Relaxed point defects in ReW5C6 (P-62m)

Each is one defect in a periodic cell, named by the atoms that it adds and removes. Nearby atoms may have rearranged, and its site needn't be the most stable one. Unless it was free, the lattice is the bulk crystal's, which may come from another functional.

One C vacancy (C47Re8W40), relaxed in r2SCAN:
95
Lattice="5.0332 8.7178 0 5.0332 -8.7178 0 0 0 -11.2914" pbc="T T T"
Re 2.515 -4.351 -11.287
W 5.03 -2.908 -11.287
Re 5.025 0 -11.287
W 5.03 2.908 -11.287
Re 2.515 4.351 -11.287
C 4.213 -7.287 -9.907
C 4.193 -4.362 -9.894
C 1.685 -2.869 -9.882
C 6.715 -2.914 -9.893
C 4.179 -1.437 -9.891
C 6.709 0 -9.891
C 4.179 1.437 -9.891
C 1.685 2.869 -9.882
C 6.715 2.914 -9.893
C 4.193 4.362 -9.894
C 4.213 7.287 -9.907
W 5.041 -5.824 -8.471
W 2.521 -4.355 -8.469
W 5.037 -2.909 -8.47
W 7.556 -1.45 -8.473
W 0.03 0 -8.493
W 5.032 0 -8.466
W 7.556 1.45 -8.473
W 5.037 2.909 -8.47
W 2.521 4.355 -8.469
W 5.041 5.824 -8.471
W 2.542 -1.449 -8.428
W 2.542 1.449 -8.428
C 4.204 -7.283 -7.054
C 1.686 0 -7.05
C 4.204 7.283 -7.054
C 4.195 -4.365 -7.046
C 1.685 -2.912 -7.04
C 6.718 -2.91 -7.048
C 4.206 -1.456 -7.039
C 6.71 0 -7.047
C 4.206 1.456 -7.039
C 1.685 2.912 -7.04
C 6.718 2.91 -7.048
C 4.195 4.365 -7.046
Re 0.004 0 -5.651
W 5.037 -5.815 -5.646
Re 2.519 -4.36 -5.646
W 5.037 -2.909 -5.646
W 7.552 -1.452 -5.649
W 2.52 -1.45 -5.639
Re 5.037 0 -5.639
W 2.52 1.45 -5.639
W 7.552 1.452 -5.649
W 5.037 2.909 -5.646
Re 2.519 4.36 -5.646
W 5.037 5.815 -5.646
C 9.227 -1.448 -4.253
C 9.227 1.448 -4.253
C 4.191 -4.36 -4.247
C 1.682 -2.907 -4.245
C 6.713 -2.911 -4.248
C 4.197 -1.451 -4.244
C 1.675 0 -4.245
C 6.707 0 -4.248
C 4.197 1.451 -4.244
C 1.682 2.907 -4.245
C 6.713 2.911 -4.248
C 4.191 4.36 -4.247
W 5.03 -5.812 -2.825
W 2.516 -4.356 -2.819
W 5.031 -2.908 -2.821
W 7.544 -1.455 -2.824
W 2.511 -1.449 -2.817
W 5.027 0 -2.821
W 10.062 0 -2.833
W 2.511 1.449 -2.817
W 7.544 1.455 -2.824
W 5.031 2.908 -2.821
W 2.516 4.356 -2.819
W 5.03 5.812 -2.825
C 4.189 -4.36 -1.395
C 1.681 -2.899 -1.397
C 6.708 -2.916 -1.397
C 4.187 -1.456 -1.391
C 9.212 -1.46 -1.417
C 1.643 0 -1.385
C 6.697 0 -1.402
C 4.187 1.456 -1.391
C 9.212 1.46 -1.417
C 1.681 2.899 -1.397
C 6.708 2.916 -1.397
C 4.189 4.36 -1.395
Re 10.006 0 -0.055
W 5.039 -5.826 0
W 7.543 -1.457 -0.002
W 2.506 -1.425 -0.002
W 2.506 1.425 -0.002
W 7.543 1.457 -0.002
W 5.039 5.826 0
